Relaxed structures from a DFT study of As on O's site in HfZrO4 (P-1)

They can include metastable forms and reference structures, such as a clean host or a free molecule. Learned potentials proposed many of the starting structures, and made any amorphous part.

A periodic cell (AsHf12O47Zr12, charge -1), relaxed in r2SCAN:
72
Lattice="-6.0065 5.1987 -5.2178 -6.0416 -5.2094 -5.2139 -3.3502 0.0228 10.493" pbc="T T T"
O -8.459 -0.79 -6.979
Zr -10.259 0.175 -6.699
Hf -7.379 -2.404 -6.336
Hf -7.359 2.825 -6.291
O -9.093 1.752 -6.046
O -10.914 -1.277 -5.272
O -6.424 -3.832 -5.131
O -11.397 1.278 -5.053
O -6.231 1.319 -5.08
O -8.108 -1.726 -4.386
O -8.106 3.481 -4.39
Hf -9.799 -2.814 -4.098
Hf -9.824 2.42 -4.126
Zr -6.954 -0.148 -3.681
Zr -12.028 -0.228 -3.645
O -8.68 0.897 -3.405
O -10.426 -1.354 -2.673
O -5.375 -1.306 -2.693
O -5.377 3.707 -2.598
O -5.84 1.316 -2.454
O -5.878 -3.784 -2.427
O -10.978 1.364 -2.442
O -2.516 -0.861 -1.787
O -12.704 -0.857 -1.688
O -7.646 -0.843 -1.741
O -7.597 4.351 -1.738
Zr -9.378 0.24 -1.474
Zr -4.247 0.221 -1.504
Zr -14.439 0.255 -1.378
Hf -6.487 -2.374 -1.034
Hf -6.452 2.792 -1.032
O -3.099 1.806 -0.851
O -8.185 -3.451 -0.759
O -8.185 1.766 -0.783
O -9.933 -1.282 -0.062
O -4.901 -1.262 -0.086
O -10.464 1.282 0.149
O -5.36 1.28 0.156
O -7.183 -1.775 0.915
O -7.18 3.436 0.88
O -12.051 -2.088 0.997
Hf -8.928 2.426 1.124
Hf -8.904 -2.881 1.167
As -13.253 0.369 1.186
Zr -0.792 -0.188 1.541
Zr -10.935 -0.275 1.564
Zr -6.025 -0.194 1.564
O -7.787 -4.42 1.822
O -7.787 0.854 1.808
O -2.597 0.877 1.805
O -4.447 -1.356 2.53
O -9.466 -1.418 2.602
O -9.564 3.847 2.555
O -10.108 -3.874 2.757
O -10.049 1.354 2.777
O -4.904 1.376 2.752
O -6.65 -0.698 3.543
Zr -3.316 0.208 3.723
Zr -8.443 0.287 3.775
O -7.496 -3.128 4.167
Hf -5.63 -2.372 4.167
Hf -5.506 2.795 4.211
O -7.302 1.852 4.431
O -9.189 3.913 5.149
O -4.013 -1.292 5.156
O -9.207 -1.155 5.153
O -4.407 1.219 5.342
O -6.35 -1.764 6.089
Hf -8.202 -2.578 6.29
Hf -7.954 2.44 6.383
Zr -5.124 -0.213 6.786
O -6.938 0.793 7.02

A periodic cell (AsHf12O47Zr12, charge +1), relaxed in r2SCAN:
72
Lattice="-6.0065 5.1987 -5.2178 -6.0416 -5.2094 -5.2139 -3.3502 0.0228 10.493" pbc="T T T"
O -8.499 -0.747 -7.068
Zr -10.294 0.182 -6.654
Hf -7.411 -2.39 -6.326
Hf -7.399 2.796 -6.302
O -9.133 1.758 -6.071
O -10.911 -1.255 -5.288
O -6.414 -3.854 -5.135
O -6.273 1.267 -5.096
O -11.404 1.282 -5.05
O -8.136 -1.696 -4.424
O -8.136 3.467 -4.392
Hf -9.832 -2.799 -4.092
Hf -4.883 -2.627 -4.115
Hf -9.849 2.423 -4.104
Zr -6.977 -0.159 -3.678
Zr -12.037 -0.218 -3.624
O -8.695 0.901 -3.403
O -10.452 -1.338 -2.662
O -5.394 -1.274 -2.666
O -5.261 3.89 -2.725
O -5.745 -3.788 -2.474
O -5.837 1.404 -2.478
O -10.983 1.375 -2.402
O -12.821 -0.994 -1.811
O -7.666 -0.866 -1.757
O -7.583 4.357 -1.806
O -2.504 -0.823 -1.743
Zr -14.575 0.139 -1.466
Zr -9.356 0.249 -1.469
Zr -4.251 0.239 -1.483
Hf -6.447 2.84 -1.069
Hf -6.478 -2.358 -1.025
O -8.14 1.771 -0.783
O -3.117 1.834 -0.849
O -8.153 -3.486 -0.745
O -4.907 -1.257 -0.071
O -9.962 -1.281 -0.049
O -10.378 1.316 0.182
O -5.369 1.299 0.165
As -13.063 0.336 0.651
O -7.194 3.517 0.802
O -7.207 -1.734 0.872
O -12.233 -1.911 1.017
Hf -8.908 -2.873 1.15
Hf -8.865 2.439 1.132
Zr -0.881 -0.205 1.483
Zr -10.829 -0.232 1.588
Zr -6.023 -0.199 1.57
O -2.61 0.907 1.804
O -7.752 -4.318 1.911
O -7.761 0.878 1.858
O -4.435 -1.34 2.545
O -9.585 3.844 2.545
O -9.453 -1.435 2.623
O -10.131 -3.861 2.759
O -10.034 1.352 2.792
O -4.916 1.375 2.778
O -6.708 -0.842 3.542
Zr -3.322 0.236 3.728
Zr -8.432 0.26 3.81
Hf -5.531 -2.348 4.218
Hf -5.539 2.81 4.213
O -7.315 -3.383 4.541
O -7.272 1.765 4.493
O -4.009 -1.256 5.161
O -9.175 -1.22 5.19
O -9.235 3.855 5.152
O -4.443 1.268 5.367
O -6.332 -1.815 6.191
Hf -8.024 2.388 6.385
Zr -5.168 -0.199 6.795
O -6.948 0.794 7.041

A periodic cell (AsHf12O47Zr12, charge +3), relaxed in r2SCAN:
72
Lattice="-6.0065 5.1987 -5.2178 -6.0416 -5.2094 -5.2139 -3.3502 0.0228 10.493" pbc="T T T"
O -11.047 -1.117 -8.211
O -8.451 -0.819 -7.022
Zr -10.229 0.181 -6.559
Hf -7.397 -2.433 -6.309
Hf -7.416 2.826 -6.33
O -9.086 1.717 -6.02
O -10.963 -1.309 -5.319
O -6.376 -3.884 -5.113
O -6.269 1.241 -5.108
O -11.406 1.264 -5.06
O -8.156 -1.719 -4.411
O -8.153 3.466 -4.414
Hf -9.855 -2.819 -4.115
Hf -9.869 2.413 -4.094
Zr -7.025 -0.192 -3.686
Zr -12.069 -0.206 -3.628
O -8.702 0.904 -3.374
O -10.473 -1.355 -2.684
O -5.404 -1.246 -2.728
O -5.538 -3.802 -2.559
O -5.834 1.53 -2.49
O -10.994 1.36 -2.431
O -2.542 -0.835 -1.782
O -7.468 4.337 -1.819
O -7.664 -0.861 -1.748
O -12.75 -0.848 -1.675
Zr -9.402 0.214 -1.47
Zr -4.264 0.242 -1.51
Zr -14.536 0.214 -1.434
Hf -6.453 -2.37 -1.067
Hf -6.553 2.75 -0.941
O -8.133 -3.514 -0.783
O -3.096 1.779 -0.816
O -8.245 1.754 -0.734
O -4.902 -1.277 -0.109
O -9.982 -1.314 -0.038
O -10.533 1.246 0.193
O -5.397 1.263 0.15
O -7.184 -1.773 0.841
O -12.337 -1.625 0.876
O -7.22 3.44 0.916
Hf -8.883 -2.877 1.115
As -13.334 -0.102 1.075
Hf -8.958 2.428 1.164
Zr -0.99 -0.217 1.457
Zr -6.037 -0.228 1.555
Zr -10.778 -0.242 1.671
O -7.806 0.84 1.836
O -2.625 0.892 1.813
O -7.794 -4.378 1.862
O -4.43 -1.348 2.536
O -9.599 3.863 2.545
O -9.428 -1.424 2.61
O -10.128 -3.848 2.748
O -4.907 1.36 2.75
O -10.048 1.361 2.797
O -6.682 -0.803 3.537
Zr -3.328 0.206 3.736
Zr -8.395 0.251 3.792
Hf -5.495 2.809 4.126
Hf -5.589 -2.395 4.194
O -7.385 -3.317 4.419
O -7.247 1.789 4.484
O -9.251 3.855 5.11
O -4.009 -1.273 5.157
O -9.184 -1.228 5.178
O -4.462 1.294 5.346
O -6.308 -1.839 6.181
Hf -8.173 -2.568 6.277
Hf -8.111 2.294 6.316
Zr -5.139 -0.191 6.782
O -6.901 0.878 7.026

A periodic cell (AsHf12O47Zr12, atomic moments summing to 0.7 μB), relaxed in r2SCAN:
72
Lattice="-6.0065 5.1987 -5.2178 -6.0416 -5.2094 -5.2139 -3.3502 0.0228 10.493" pbc="T T T"
O -8.464 -0.783 -7.008
Zr -10.257 0.191 -6.684
Hf -7.398 -2.409 -6.338
Hf -7.36 2.814 -6.299
O -9.102 1.758 -6.067
O -10.909 -1.268 -5.293
O -6.436 -3.848 -5.126
O -11.393 1.274 -5.062
O -6.252 1.296 -5.092
O -8.12 -1.727 -4.398
O -8.115 3.47 -4.396
Hf -4.887 -2.62 -4.179
Hf -9.821 -2.811 -4.1
Hf -9.84 2.423 -4.12
Zr -6.975 -0.155 -3.684
Zr -12.028 -0.229 -3.64
O -8.694 0.896 -3.413
O -10.434 -1.351 -2.674
O -5.391 -1.295 -2.692
O -5.308 3.806 -2.677
O -5.829 -3.786 -2.457
O -5.834 1.363 -2.476
O -10.985 1.365 -2.435
O -2.508 -0.851 -1.769
O -7.59 4.351 -1.77
O -12.736 -0.894 -1.721
O -7.654 -0.848 -1.748
Zr -9.372 0.245 -1.477
Zr -4.25 0.218 -1.501
Zr -14.469 0.225 -1.4
Hf -6.445 2.815 -1.057
Hf -6.49 -2.373 -1.036
O -3.113 1.81 -0.858
O -8.177 -3.473 -0.764
O -8.169 1.773 -0.794
O -9.939 -1.292 -0.059
O -4.904 -1.265 -0.089
O -10.441 1.284 0.156
O -5.369 1.283 0.15
O -7.174 3.452 0.85
O -7.187 -1.775 0.899
O -12.131 -2.022 1.009
As -13.174 0.35 1.043
Hf -8.903 2.43 1.119
Hf -8.901 -2.894 1.157
Zr -0.859 -0.195 1.513
Zr -10.85 -0.271 1.578
Zr -6.028 -0.199 1.56
O -7.777 -4.404 1.839
O -7.789 0.847 1.815
O -2.621 0.877 1.799
O -4.444 -1.354 2.529
O -9.447 -1.443 2.617
O -9.562 3.839 2.556
O -10.115 -3.881 2.756
O -10.043 1.348 2.778
O -4.915 1.375 2.759
O -6.66 -0.732 3.548
Zr -3.335 0.209 3.725
Zr -8.434 0.271 3.785
Hf -5.619 -2.378 4.184
Hf -5.521 2.8 4.213
O -7.473 -3.179 4.258
O -7.298 1.823 4.447
O -4.02 -1.287 5.16
O -9.203 -1.182 5.172
O -9.194 3.904 5.16
O -4.428 1.234 5.353
O -6.348 -1.823 6.14
Hf -7.988 2.388 6.381
Zr -5.136 -0.223 6.792
O -6.943 0.768 7.015

A periodic cell (AsHf12O47Zr12, charge +2, atomic moments summing to 0.7 μB), relaxed in r2SCAN:
72
Lattice="-6.0065 5.1987 -5.2178 -6.0416 -5.2094 -5.2139 -3.3502 0.0228 10.493" pbc="T T T"
O -8.483 -0.77 -7.068
Zr -10.282 0.155 -6.626
Hf -7.406 -2.397 -6.31
Hf -7.42 2.807 -6.305
O -9.124 1.732 -6.06
O -10.913 -1.267 -5.277
O -6.369 -3.873 -5.128
O -11.412 1.272 -5.056
O -6.27 1.258 -5.09
O -8.137 -1.705 -4.422
O -8.149 3.465 -4.394
Hf -9.836 -2.807 -4.094
Hf -4.852 -2.616 -4.149
Hf -4.749 2.349 -4.11
Hf -9.857 2.415 -4.101
Zr -6.992 -0.174 -3.673
Zr -12.042 -0.203 -3.617
O -8.696 0.897 -3.394
O -10.46 -1.346 -2.655
O -5.387 -1.278 -2.691
O -5.265 3.884 -2.727
O -5.653 -3.809 -2.514
O -5.85 1.399 -2.478
O -10.977 1.373 -2.412
O -7.66 -0.871 -1.752
O -2.521 -0.83 -1.765
O -7.582 4.358 -1.79
O -12.793 -0.919 -1.738
Zr -14.606 0.164 -1.474
Zr -9.352 0.249 -1.466
Zr -4.256 0.244 -1.486
Hf -6.457 2.831 -1.053
Hf -6.464 -2.372 -1.043
O -8.153 -3.486 -0.757
O -8.154 1.779 -0.773
O -3.102 1.813 -0.828
O -4.906 -1.266 -0.087
O -9.977 -1.278 -0.031
O -10.402 1.311 0.187
O -5.372 1.292 0.157
As -13.062 0.145 0.646
O -7.181 3.499 0.841
O -12.344 -1.709 0.949
O -7.197 -1.746 0.858
Hf -8.897 -2.863 1.135
Hf -8.872 2.452 1.134
Zr -0.912 -0.219 1.495
Zr -10.766 -0.202 1.644
Zr -6.026 -0.208 1.558
O -2.604 0.909 1.814
O -7.774 -4.334 1.896
O -7.779 0.865 1.854
O -4.438 -1.339 2.538
O -9.591 3.863 2.539
O -9.438 -1.428 2.631
O -10.144 -3.844 2.756
O -10.025 1.371 2.807
O -4.92 1.373 2.765
O -6.701 -0.837 3.542
Zr -3.328 0.231 3.73
Zr -8.397 0.273 3.821
Hf -5.537 -2.36 4.209
Hf -5.511 2.813 4.177
O -7.295 -3.416 4.524
O -7.254 1.785 4.506
O -9.259 3.857 5.145
O -9.16 -1.231 5.195
O -4.014 -1.246 5.163
O -4.465 1.304 5.367
O -6.33 -1.818 6.186
Zr -5.169 -0.186 6.786
O -6.916 0.873 7.048

A periodic cell (AsHf12O47Zr12, charge +4, atomic moments summing to 0.7 μB), relaxed in r2SCAN:
72
Lattice="-6.0065 5.1987 -5.2178 -6.0416 -5.2094 -5.2139 -3.3502 0.0228 10.493" pbc="T T T"
O -11.036 -1.116 -8.203
O -8.481 -0.795 -7.088
Zr -10.253 0.201 -6.522
Hf -7.416 -2.413 -6.306
Hf -7.389 2.83 -6.309
O -9.068 1.728 -6.03
O -10.97 -1.3 -5.313
O -6.348 -3.896 -5.117
O -6.272 1.258 -5.104
O -11.395 1.274 -5.046
O -8.171 -1.701 -4.438
O -8.107 3.461 -4.411
Hf -9.866 -2.814 -4.116
Hf -9.855 2.425 -4.087
Zr -7.032 -0.189 -3.681
Zr -12.066 -0.204 -3.621
O -8.703 0.908 -3.377
O -10.484 -1.356 -2.683
O -5.407 -1.247 -2.723
O -5.518 -3.804 -2.548
O -5.834 1.519 -2.48
O -10.994 1.364 -2.433
O -7.673 -0.863 -1.757
O -2.517 -0.831 -1.764
O -7.463 4.345 -1.806
O -12.768 -0.827 -1.657
Zr -9.407 0.216 -1.476
Zr -4.256 0.228 -1.496
Hf -6.457 -2.362 -1.068
Hf -6.562 2.74 -0.931
O -8.136 -3.507 -0.798
O -3.097 1.787 -0.823
O -8.254 1.757 -0.732
O -4.893 -1.279 -0.101
O -9.995 -1.318 -0.043
O -10.535 1.239 0.196
O -5.394 1.263 0.152
O -7.188 -1.766 0.827
O -12.344 -1.653 0.88
O -7.215 3.435 0.931
As -13.37 -0.201 1.035
Hf -8.891 -2.862 1.079
Hf -8.952 2.43 1.167
Zr -1.012 -0.196 1.485
Zr -6.036 -0.23 1.556
Zr -10.742 -0.237 1.667
O -7.8 -4.368 1.83
O -7.812 0.829 1.835
O -2.633 0.902 1.814
O -4.419 -1.343 2.54
O -9.425 -1.416 2.6
O -9.595 3.868 2.556
O -10.141 -3.826 2.729
O -4.916 1.357 2.748
O -10.045 1.366 2.801
O -6.689 -0.83 3.536
Zr -8.563 -4.941 3.693
Zr -3.341 0.206 3.745
Zr -8.384 0.251 3.793
Hf -5.508 2.803 4.114
Hf -5.584 -2.405 4.199
O -7.372 -3.372 4.446
O -7.246 1.779 4.494
O -9.144 3.918 5.144
O -4.015 -1.28 5.166
O -9.19 -1.224 5.175
O -4.47 1.287 5.335
O -6.312 -1.862 6.191
Hf -8.181 -2.563 6.279
Hf -8.11 2.251 6.342
Zr -5.148 -0.205 6.776
O -6.907 0.844 7.03

A periodic cell (AsHf12O47Zr12, charge -1), relaxed in r2SCAN:
72
Lattice="-6.0065 5.1987 -5.2178 -6.0416 -5.2094 -5.2139 -3.3502 0.0228 10.493" pbc="T T T"
O -8.534 -0.857 -7.035
Zr -10.293 0.254 -6.736
Hf -7.346 -2.343 -6.342
Hf -7.345 2.816 -6.266
O -9.043 1.722 -5.984
O -10.926 -1.225 -5.304
O -6.281 -3.993 -5.192
O -11.379 1.308 -5.055
O -6.228 1.266 -5.077
O -8.103 -1.697 -4.404
O -8.072 3.42 -4.363
Hf -9.798 -2.77 -4.06
Hf -9.803 2.396 -4.09
Zr -12.048 -0.219 -3.673
Zr -6.918 -0.226 -3.693
O -8.637 0.904 -3.35
O -10.465 -1.348 -2.677
O -5.306 3.827 -2.708
As -4.987 -1.508 -2.646
O -10.946 1.344 -2.482
O -5.99 -4.064 -2.402
O -5.8 1.391 -2.414
O -12.791 -0.906 -1.778
O -7.665 4.284 -1.776
O -7.679 -0.895 -1.72
O -2.363 -0.753 -1.669
Zr -14.553 0.15 -1.56
Zr -9.346 0.217 -1.478
Zr -4.191 0.368 -1.315
Hf -6.458 2.84 -1.051
Hf -6.538 -2.439 -0.931
O -8.279 -3.45 -0.777
O -8.161 1.735 -0.753
O -3.01 1.877 -0.746
O -10.043 -1.295 -0.072
O -4.895 -1.192 0.097
O -10.492 1.273 0.14
O -5.355 1.368 0.214
O -12.352 -1.72 0.841
O -7.249 -1.755 0.924
O -7.192 3.456 0.851
Hf -8.989 -2.83 1.134
Hf -8.926 2.397 1.112
Zr -11.144 -0.224 1.548
Zr -0.887 -0.226 1.538
Zr -6.024 -0.192 1.593
O -7.817 -4.398 1.738
O -12.928 0.792 1.782
O -7.769 0.887 1.834
O -2.649 0.863 1.79
O -9.582 -1.326 2.503
O -9.559 3.852 2.52
O -4.418 -1.359 2.575
O -10.063 -3.804 2.744
O -10.075 1.382 2.778
O -4.927 1.362 2.786
O -6.723 -0.834 3.486
Zr -3.355 0.207 3.75
Zr -8.48 0.248 3.752
Hf -5.512 -2.366 4.118
O -7.253 -3.482 4.216
Hf -5.572 2.816 4.185
O -7.273 1.73 4.489
O -9.148 -1.275 5.045
O -3.951 -1.275 5.143
O -9.092 3.917 5.161
O -4.521 1.26 5.385
O -6.239 -1.794 5.972
Hf -7.963 -3.015 6.06
Hf -8.024 2.4 6.397
Zr -5.201 -0.218 6.799
O -6.769 1.021 7.165

A periodic cell (AsHf12O47Zr12, charge +1), relaxed in r2SCAN:
72
Lattice="-6.0065 5.1987 -5.2178 -6.0416 -5.2094 -5.2139 -3.3502 0.0228 10.493" pbc="T T T"
O -8.574 -0.868 -7.046
Zr -10.277 0.339 -6.801
Hf -7.377 -2.342 -6.332
Hf -7.308 2.735 -6.233
O -8.889 1.544 -5.827
O -6.295 -3.995 -5.264
O -10.932 -1.178 -5.321
O -6.22 1.271 -5.07
O -11.371 1.338 -5.046
O -8.102 -1.688 -4.412
O -8.111 3.508 -4.425
Hf -9.819 -2.748 -4.071
Hf -9.78 2.393 -4.07
Zr -12.036 -0.209 -3.673
Zr -6.929 -0.2 -3.684
O -8.559 0.916 -3.326
O -10.43 -1.329 -2.67
O -5.34 3.868 -2.717
O -6.007 -3.788 -2.593
O -10.874 1.33 -2.477
O -5.823 1.366 -2.43
As -4.41 -2.058 -2.268
O -2.79 -1.091 -1.838
O -12.794 -0.91 -1.787
O -7.492 -0.859 -1.765
O -7.63 4.374 -1.783
Zr -14.553 0.148 -1.576
Zr -9.312 0.223 -1.451
Zr -4.312 0.422 -1.345
Hf -6.47 2.899 -1.046
Hf -6.538 -2.397 -0.829
O -8.165 1.765 -0.752
O -3.018 1.788 -0.763
O -8.247 -3.435 -0.74
O -10.01 -1.276 -0.06
O -4.927 -1.097 0.131
O -10.481 1.287 0.143
O -5.386 1.429 0.193
O -7.214 3.491 0.845
O -12.299 -1.797 0.867
O -7.267 -1.741 0.964
Hf -8.938 2.414 1.123
Hf -9.01 -2.83 1.159
Zr -11.153 -0.22 1.55
Zr -0.901 -0.175 1.514
Zr -6.028 -0.145 1.625
O -12.974 0.699 1.651
O -7.833 -4.392 1.753
O -7.786 0.9 1.845
O -2.66 0.906 1.797
O -9.582 -1.353 2.577
O -4.405 -1.353 2.583
O -9.698 3.87 2.563
O -10.153 -3.844 2.727
O -10.076 1.358 2.787
O -4.934 1.388 2.768
O -6.721 -0.828 3.489
Zr -3.347 0.242 3.735
Zr -8.459 0.238 3.763
Hf -5.49 -2.367 4.11
O -7.228 -3.501 4.204
Hf -5.566 2.831 4.177
O -7.285 1.755 4.472
O -9.127 -1.284 5.188
O -3.955 -1.255 5.152
O -9.109 3.909 5.15
O -4.523 1.268 5.353
O -6.289 -1.74 5.913
Hf -7.988 -2.966 5.983
Hf -8.007 2.435 6.381
Zr -5.204 -0.198 6.713
O -6.902 0.886 7.132

A periodic cell (AsHf12O47Zr12, charge +3), relaxed in r2SCAN:
72
Lattice="-6.0065 5.1987 -5.2178 -6.0416 -5.2094 -5.2139 -3.3502 0.0228 10.493" pbc="T T T"
O -8.446 -0.811 -6.812
Zr -10.363 0.213 -6.807
O -8.936 1.579 -5.904
O -10.873 -1.257 -5.283
O -6.207 1.335 -5.184
O -6.258 -3.995 -5.135
O -11.355 1.261 -5.095
Zr -7.78 0.042 -4.911
O -8.075 -1.862 -4.35
O -8.085 3.445 -4.415
Hf -9.851 2.443 -4.073
Hf -9.823 -2.823 -4.048
Zr -12.015 -0.241 -3.635
O -8.77 0.851 -3.386
As -6.297 -0.376 -2.862
O -5.299 3.85 -2.707
O -10.41 -1.357 -2.648
O -5.763 -3.621 -2.511
O -10.972 1.366 -2.441
O -5.746 1.357 -2.373
O -2.512 -0.944 -1.802
O -12.724 -0.907 -1.729
O -7.549 4.387 -1.735
O -7.496 -0.805 -1.576
Zr -14.446 0.152 -1.489
Zr -9.396 0.233 -1.442
Zr -4.077 0.258 -1.366
Hf -6.451 2.835 -0.992
Hf -6.504 -2.49 -0.875
O -8.22 -3.45 -0.753
O -8.177 1.769 -0.793
O -3.006 1.787 -0.781
O -4.866 -1.307 -0.104
O -9.983 -1.274 -0.048
O -10.488 1.264 0.162
O -5.32 1.282 0.189
O -12.302 -1.757 0.934
O -7.167 3.44 0.87
O -7.175 -1.812 0.963
Hf -8.902 2.383 1.123
Hf -8.945 -2.844 1.17
Zr -0.93 -0.253 1.513
Zr -11.105 -0.21 1.58
Zr -6.003 -0.204 1.558
O -7.749 -4.37 1.83
O -7.744 0.846 1.817
O -2.638 0.821 1.805
O -12.877 0.853 1.86
O -9.598 -1.398 2.546
O -4.408 -1.345 2.546
O -9.537 3.842 2.534
O -10.059 -3.916 2.76
O -10.039 1.348 2.771
O -4.909 1.354 2.791
O -6.689 -0.861 3.487
Zr -8.382 0.215 3.739
Zr -3.342 0.202 3.754
Hf -10.597 2.877 4.147
Hf -10.616 -2.519 4.163
Hf -5.552 -2.385 4.178
Hf -5.506 2.802 4.206
O -7.271 -3.499 4.461
O -7.225 1.734 4.499
O -9.144 -1.301 5.081
O -4.006 -1.295 5.159
O -9.089 3.92 5.159
O -4.463 1.265 5.39
O -6.369 -1.725 6.072
Hf -8.013 -2.86 6.233
Hf -7.967 2.395 6.357
Zr -5.137 -0.224 6.759
O -6.879 0.845 7.119

A periodic cell (AsHf12O47Zr12, atomic moments summing to 0.7 μB), relaxed in r2SCAN:
72
Lattice="-6.0065 5.1987 -5.2178 -6.0416 -5.2094 -5.2139 -3.3502 0.0228 10.493" pbc="T T T"
O -8.501 -0.831 -6.998
Zr -10.274 0.238 -6.732
Hf -7.321 -2.342 -6.328
Hf -7.34 2.809 -6.268
O -9.063 1.748 -6.004
O -10.911 -1.228 -5.293
O -6.291 -4.009 -5.207
O -11.394 1.3 -5.073
O -6.242 1.274 -5.074
O -8.074 -1.715 -4.378
O -8.075 3.422 -4.356
Hf -9.814 2.393 -4.102
Hf -9.797 -2.753 -4.048
Zr -12.05 -0.222 -3.668
Zr -6.942 -0.202 -3.708
O -8.649 0.89 -3.373
As -4.898 -1.491 -2.692
O -10.455 -1.341 -2.666
O -5.312 3.848 -2.701
O -5.911 -3.927 -2.472
O -10.94 1.347 -2.486
O -5.782 1.385 -2.406
O -12.786 -0.908 -1.764
O -7.625 4.337 -1.759
O -7.634 -0.881 -1.731
O -2.335 -0.731 -1.65
Zr -14.559 0.132 -1.568
Zr -9.35 0.217 -1.475
Zr -4.152 0.386 -1.276
Hf -6.45 2.842 -1.047
Hf -6.572 -2.428 -0.913
O -8.268 -3.45 -0.772
O -8.161 1.746 -0.775
O -3.013 1.916 -0.762
O -10.029 -1.299 -0.066
O -4.919 -1.204 0.043
O -10.485 1.262 0.136
O -5.342 1.37 0.225
O -12.321 -1.774 0.891
O -7.245 -1.769 0.924
O -7.185 3.447 0.853
Hf -8.995 -2.838 1.147
Hf -8.92 2.388 1.106
Zr -0.9 -0.228 1.534
Zr -11.119 -0.233 1.559
Zr -6.025 -0.186 1.592
O -7.823 -4.408 1.74
O -12.911 0.75 1.775
O -7.766 0.875 1.828
O -2.65 0.862 1.782
O -9.563 -1.339 2.524
O -9.558 3.836 2.516
O -4.416 -1.355 2.557
O -10.08 -3.81 2.737
O -10.067 1.372 2.779
O -4.926 1.368 2.79
O -6.714 -0.834 3.485
Zr -3.36 0.203 3.745
Zr -8.47 0.245 3.761
Hf -5.522 -2.371 4.118
O -7.258 -3.497 4.218
Hf -5.573 2.811 4.197
O -7.28 1.737 4.495
O -9.128 -1.265 5.08
O -3.96 -1.282 5.138
O -9.089 3.908 5.172
O -4.511 1.248 5.383
O -6.258 -1.807 5.982
Hf -7.963 -3.086 6.062
Hf -8.024 2.401 6.404
Zr -5.182 -0.229 6.79
O -6.845 0.901 7.139

A periodic cell (AsHf12O47Zr12, charge +2, atomic moments summing to 0.7 μB), relaxed in r2SCAN:
72
Lattice="-6.0065 5.1987 -5.2178 -6.0416 -5.2094 -5.2139 -3.3502 0.0228 10.493" pbc="T T T"
O -8.405 -0.835 -6.868
Zr -10.294 0.176 -6.723
O -8.919 1.7 -5.948
O -10.94 -1.325 -5.266
O -6.21 1.349 -5.197
O -6.253 -3.989 -5.134
O -11.36 1.262 -5.063
Zr -7.852 0.06 -4.944
O -8.092 -1.871 -4.372
O -8.064 3.471 -4.39
Hf -9.827 -2.826 -4.059
Hf -9.836 2.455 -4.081
Zr -12.013 -0.25 -3.646
O -8.761 0.894 -3.363
As -6.326 -0.402 -2.895
O -10.405 -1.356 -2.652
O -5.314 3.799 -2.694
O -5.781 -3.628 -2.513
O -5.758 1.324 -2.376
O -10.979 1.37 -2.436
O -2.484 -0.896 -1.794
O -12.718 -0.9 -1.726
O -7.556 4.386 -1.719
O -7.502 -0.822 -1.581
Zr -14.445 0.16 -1.486
Zr -9.399 0.235 -1.449
Zr -4.086 0.26 -1.379
Hf -6.459 2.82 -1
Hf -6.48 -2.505 -0.892
O -8.212 -3.451 -0.755
O -8.185 1.754 -0.777
O -3.012 1.785 -0.794
O -4.864 -1.308 -0.115
O -9.985 -1.277 -0.05
O -10.497 1.263 0.157
O -5.325 1.26 0.187
O -12.305 -1.769 0.927
O -7.193 3.436 0.876
O -7.169 -1.812 0.959
Hf -8.913 2.378 1.128
Hf -8.934 -2.841 1.164
Zr -0.89 -0.236 1.544
Zr -11.117 -0.216 1.578
Zr -6.011 -0.21 1.558
O -7.748 -4.37 1.829
O -7.746 0.845 1.822
O -2.632 0.823 1.812
O -12.874 0.847 1.859
O -9.566 -1.396 2.54
O -4.409 -1.341 2.543
O -9.529 3.849 2.536
O -10.054 -3.906 2.755
O -10.043 1.352 2.765
O -4.913 1.354 2.789
O -6.69 -0.857 3.494
Zr -8.398 0.215 3.746
Zr -3.338 0.205 3.749
Hf -10.608 -2.511 4.167
Hf -5.556 -2.384 4.18
Hf -5.51 2.799 4.206
Hf -10.592 2.887 4.16
O -7.273 -3.492 4.465
O -7.223 1.734 4.489
O -9.137 -1.302 5.084
O -4.009 -1.294 5.158
O -9.066 3.944 5.176
O -4.458 1.266 5.387
O -6.362 -1.731 6.087
Hf -8.009 -2.873 6.26
Hf -7.985 2.391 6.358
Zr -5.135 -0.22 6.762
O -6.883 0.841 7.105
